Relaxed crystal structures

GdBiV6O18 (P1), relaxed in r2SCAN:
{"group": "P1", "cell": {"a": 7.339, "b": 7.378, "c": 7.553, "alpha": 89.1, "beta": 90.46, "gamma": 105.59}, "sites": [["Gd", "1a", 0.1058, 0.1033, 0.0013], ["Bi", "1a", 0.8817, 0.8794, 0.4885], ["V", "1a", 0.7468, 0.7379, 0.0058], ["V", "1a", 0.2516, 0.2523, 0.5016], ["V", "1a", 0.7033, 0.3524, 0.468], ["V", "1a", 0.2963, 0.6496, 0.9641], ["V", "1a", 0.6513, 0.2923, 0.0365], ["V", "1a", 0.3515, 0.7063, 0.528], ["O", "1a", 0.63, 0.3762, 0.2499], ["O", "1a", 0.3797, 0.6409, 0.7477], ["O", "1a", 0.833, 0.2048, 0.4779], ["O", "1a", 0.171, 0.8038, 0.9756], ["O", "1a", 0.8077, 0.1689, 0.0355], ["O", "1a", 0.1952, 0.8276, 0.5147], ["O", "1a", 0.7417, 0.5131, 0.926], ["O", "1a", 0.2599, 0.4836, 0.4303], ["O", "1a", 0.4823, 0.2533, 0.5712], ["O", "1a", 0.5175, 0.7323, 0.0752], ["O", "1a", 0.1247, 0.1685, 0.6815], ["O", "1a", 0.8842, 0.8251, 0.1832], ["O", "1a", 0.832, 0.8809, 0.8367], ["O", "1a", 0.1644, 0.1248, 0.3228], ["O", "1a", 0.8169, 0.5682, 0.539], ["O", "1a", 0.1795, 0.4331, 0.0242], ["O", "1a", 0.4365, 0.1749, 0.9714], ["O", "1a", 0.5641, 0.8246, 0.4507]]}

GdBiTaV5O18 (P1), relaxed in r2SCAN:
{"group": "P1", "cell": {"a": 7.022, "b": 8.361, "c": 7.518, "alpha": 85.34, "beta": 92.77, "gamma": 111.53}, "sites": [["Gd", "1a", 0.0661, 0.0931, -0.0034], ["Bi", "1a", 0.9332, 0.8686, 0.4884], ["Ta", "1a", 0.8198, 0.6685, 0.0288], ["V", "1a", 0.2093, 0.2825, 0.5003], ["V", "1a", 0.7339, 0.3957, 0.4651], ["V", "1a", 0.2879, 0.5971, 0.9641], ["V", "1a", 0.6495, 0.2774, 0.041], ["V", "1a", 0.344, 0.7133, 0.5221], ["O", "1a", 0.733, 0.421, 0.2243], ["O", "1a", 0.3328, 0.7144, 0.7565], ["O", "1a", 0.8331, 0.2538, 0.5269], ["O", "1a", 0.0971, 0.6436, 1.0602], ["O", "1a", 0.7868, 0.1554, 0.0245], ["O", "1a", 0.2439, 0.8536, 0.4328], ["O", "1a", 0.7097, 0.4509, 0.8867], ["O", "1a", 0.2159, 0.4991, 0.4647], ["O", "1a", 0.4728, 0.3213, 0.5178], ["O", "1a", 0.5284, 0.644, 0.0657], ["O", "1a", 0.1247, 0.1515, 0.6825], ["O", "1a", 0.9083, 0.836, 0.2004], ["O", "1a", 0.8946, 0.8332, 0.8472], ["O", "1a", 0.117, 0.1671, 0.3231], ["O", "1a", 0.8738, 0.5911, 0.5364], ["O", "1a", 0.1965, 0.3916, -0.0657], ["O", "1a", 0.4036, 0.1522, 1.0424], ["O", "1a", 0.5851, 0.7777, 0.463]]}

GdBiV5O14(PO4) (P1), relaxed in r2SCAN:
{"group": "P1", "cell": {"a": 7.328, "b": 7.363, "c": 7.571, "alpha": 89.49, "beta": 90.4, "gamma": 106.06}, "sites": [["Gd", "1a", 0.1112, 0.1027, 0.0003], ["Bi", "1a", 0.8715, 0.8716, 0.4791], ["P", "1a", 0.7631, 0.7463, 0.0111], ["V", "1a", 0.2449, 0.2431, 0.5029], ["V", "1a", 0.691, 0.3407, 0.4673], ["V", "1a", 0.3193, 0.6572, 0.9699], ["V", "1a", 0.6578, 0.3027, 0.0344], ["V", "1a", 0.3421, 0.7051, 0.5265], ["O", "1a", 0.6109, 0.3558, 0.2506], ["O", "1a", 0.3797, 0.6539, 0.7473], ["O", "1a", 0.832, 0.2048, 0.4769], ["O", "1a", 0.2024, 0.8138, 1.0042], ["O", "1a", 0.8198, 0.1873, 0.0295], ["O", "1a", 0.1752, 0.8137, 0.5103], ["O", "1a", 0.7605, 0.5428, 0.9547], ["O", "1a", 0.2623, 0.4767, 0.435], ["O", "1a", 0.4726, 0.232, 0.5712], ["O", "1a", 0.5565, 0.7411, 0.0616], ["O", "1a", 0.1178, 0.1632, 0.6825], ["O", "1a", 0.8813, 0.8171, 0.1785], ["O", "1a", 0.8483, 0.8752, 0.8583], ["O", "1a", 0.1537, 0.116, 0.3234], ["O", "1a", 0.7928, 0.5616, 0.5375], ["O", "1a", 0.204, 0.4394, 0.0293], ["O", "1a", 0.4497, 0.1876, 0.951], ["O", "1a", 0.5485, 0.8289, 0.4409]]}

BiCmV6O18 (P1), relaxed in r2SCAN:
{"group": "P1", "cell": {"a": 7.365, "b": 7.427, "c": 7.598, "alpha": 89.06, "beta": 90.42, "gamma": 105.62}, "sites": [["Cm", "1a", 0.1087, 0.1041, 0.0015], ["Bi", "1a", 0.8807, 0.875, 0.4847], ["V", "1a", 0.7496, 0.7358, 0.0076], ["V", "1a", 0.2513, 0.2524, 0.5019], ["V", "1a", 0.702, 0.3516, 0.4667], ["V", "1a", 0.2995, 0.6506, 0.9634], ["V", "1a", 0.6542, 0.2933, 0.0368], ["V", "1a", 0.3507, 0.705, 0.527], ["O", "1a", 0.6288, 0.3734, 0.2495], ["O", "1a", 0.3786, 0.6433, 0.7465], ["O", "1a", 0.8308, 0.205, 0.4778], ["O", "1a", 0.1747, 0.8031, 0.9788], ["O", "1a", 0.8088, 0.1695, 0.037], ["O", "1a", 0.1942, 0.8247, 0.511], ["O", "1a", 0.7467, 0.5133, 0.9282], ["O", "1a", 0.2599, 0.4828, 0.4319], ["O", "1a", 0.4817, 0.2534, 0.5697], ["O", "1a", 0.5206, 0.7303, 0.0734], ["O", "1a", 0.1247, 0.1693, 0.6805], ["O", "1a", 0.8847, 0.8226, 0.1861], ["O", "1a", 0.8334, 0.8783, 0.8401], ["O", "1a", 0.1642, 0.1247, 0.325], ["O", "1a", 0.8154, 0.5675, 0.5355], ["O", "1a", 0.1831, 0.4361, 0.0244], ["O", "1a", 0.4421, 0.1772, 0.9675], ["O", "1a", 0.5632, 0.8215, 0.4497]]}

GdBiV5O14(AsO4) (C2), relaxed in r2SCAN:
{"group": "C2", "cell": {"a": 11.717, "b": 8.919, "c": 7.522, "beta": 91.1}, "sites": [["Gd", "2a", 0, 0, 0], ["Bi", "2b", 0, 0.7733, 0.5], ["V", "2b", 0, 0.1481, 0.5], ["V", "4c", 0.175, 0.3695, 0.0335], ["V", "4c", 0.1766, 0.4223, 0.468], ["As", "2a", 0, 0.6433, 0], ["O", "4c", 0.022, 0.0423, 0.3206], ["O", "4c", 0.0264, 0.7562, 0.1747], ["O", "4c", 0.1063, 0.5288, 0.9262], ["O", "4c", 0.1137, 0.2656, 0.5717], ["O", "4c", 0.1259, 0.3994, 0.2487], ["O", "4c", 0.1275, 0.2034, 0.9687], ["O", "4c", 0.1284, 0.5877, 0.5408], ["O", "4c", 0.1846, 0.9095, 0.523], ["O", "4c", 0.1859, 0.8878, 0.9738]]}

GdBiV5O14(PO4) (P1), relaxed in r2SCAN:
{"group": "P1", "cell": {"a": 7.302, "b": 7.491, "c": 7.243, "alpha": 84.08, "beta": 91.09, "gamma": 109.09}, "sites": [["Gd", "1a", 0.141, 0.0655, 0.0076], ["Bi", "1a", 0.883, 0.8353, 0.5176], ["P", "1a", 0.8068, 0.6825, 0.0394], ["V", "1a", 0.2042, 0.2758, 0.4713], ["V", "1a", 0.6766, 0.3145, 0.5372], ["V", "1a", 0.3565, 0.6226, 0.9592], ["V", "1a", 0.7138, 0.2325, 0.1124], ["V", "1a", 0.3218, 0.7127, 0.5073], ["O", "1a", 0.7683, 0.228, 0.3532], ["O", "1a", 0.4156, 0.6472, 0.7196], ["O", "1a", 0.6412, 0.1638, 0.7157], ["O", "1a", 0.2554, 0.7797, 1.0019], ["O", "1a", 0.831, 0.1062, 0.029], ["O", "1a", 0.1814, 0.8486, 0.5376], ["O", "1a", 0.8224, 0.4831, 0.0278], ["O", "1a", 0.175, 0.5002, 0.4173], ["O", "1a", 0.4533, 0.3321, 0.4552], ["O", "1a", 0.5903, 0.6568, 0.0685], ["O", "1a", 0.1198, 0.1704, 0.6811], ["O", "1a", 0.9196, 0.777, 0.2042], ["O", "1a", 0.8946, 0.811, 0.8638], ["O", "1a", 0.1014, 0.1236, 0.3168], ["O", "1a", 0.8156, 0.5363, 0.5849], ["O", "1a", 0.2159, 0.4014, 0.0092], ["O", "1a", 0.4769, 0.1599, 0.0783], ["O", "1a", 0.5125, 0.8241, 0.3808]]}
